Relaxed point defects in TlLaMo2O8 (I-4)

Each is one defect in a periodic cell, named by the atoms that it adds and removes. Nearby atoms may have rearranged, and its site needn't be the most stable one. Unless it was free, the lattice is the bulk crystal's, which may come from another functional.

One Tl vacancy (La5Mo10O40Tl4), relaxed in r2SCAN:
59
Lattice="-8.2776 -2.7592 6.0528 -8.2776 -2.7592 -6.0528 2.7592 -8.2776 -6.0528" pbc="T T T"
O -6.775 -9.131 -9.987
Mo -5.515 -8.271 -9.066
La -8.226 -11.041 -9.016
O -4.665 -9.513 -8.155
O -6.363 -6.999 -8.157
O -2.087 -9.585 -7.085
O -7.642 -9.543 -7.108
O -8.919 -6.968 -7.09
O -3.404 -6.979 -7.063
Tl -11.051 -11.032 -6.057
Mo -8.265 -8.269 -6.063
Mo -2.75 -8.291 -6.043
Tl -5.514 -5.504 -6.049
O -12.503 -13.138 -5.023
O -9.576 -8.922 -5.042
O -4.024 -8.913 -4.998
O -6.97 -7.605 -5.021
O -1.449 -7.636 -5.016
O -9.57 -3.418 -5.023
O -7.043 -10.183 -3.951
O -9.557 -11.882 -3.948
O -12.522 -10.179 -3.932
O -9.552 -6.376 -3.932
O -4.035 -6.347 -3.942
O -7.021 -4.665 -3.934
O -1.484 -4.69 -3.942
La -5.523 -8.329 -3.09
Mo -8.284 -11.033 -3.04
La -11.037 -8.278 -3.026
Mo -8.281 -5.525 -3.013
Mo -2.759 -5.518 -3.026
La -5.57 -2.755 -2.963
O -9.135 -9.763 -2.121
O -3.612 -9.78 -2.119
O -12.939 -6.792 -2.121
O -7.433 -6.797 -2.104
O -1.931 -6.794 -2.11
O -9.131 -4.283 -2.102
O -3.588 -4.243 -2.11
O -6.154 -4.253 -1.055
O -6.177 -9.744 -1.029
O -15.897 -6.811 -1.029
O -10.392 -6.817 -1.01
O -4.877 -6.828 -1.037
O -11.709 -4.211 -1.032
Tl -8.282 -8.292 0.004
Mo -11.046 -5.505 0.01
Mo -5.531 -5.527 -0.01
Tl -2.745 -2.764 -0.004
Mo 0 0 0
O -12.347 -6.16 1.037
O -6.825 -6.191 1.032
O -4.22 -4.874 1.01
O -9.772 -4.883 1.055
O -6.753 -3.613 2.102
O -4.239 -1.914 2.104
La -8.273 -5.467 2.963
Mo -5.512 -2.763 3.013
O -10.184 -4.016 3.934
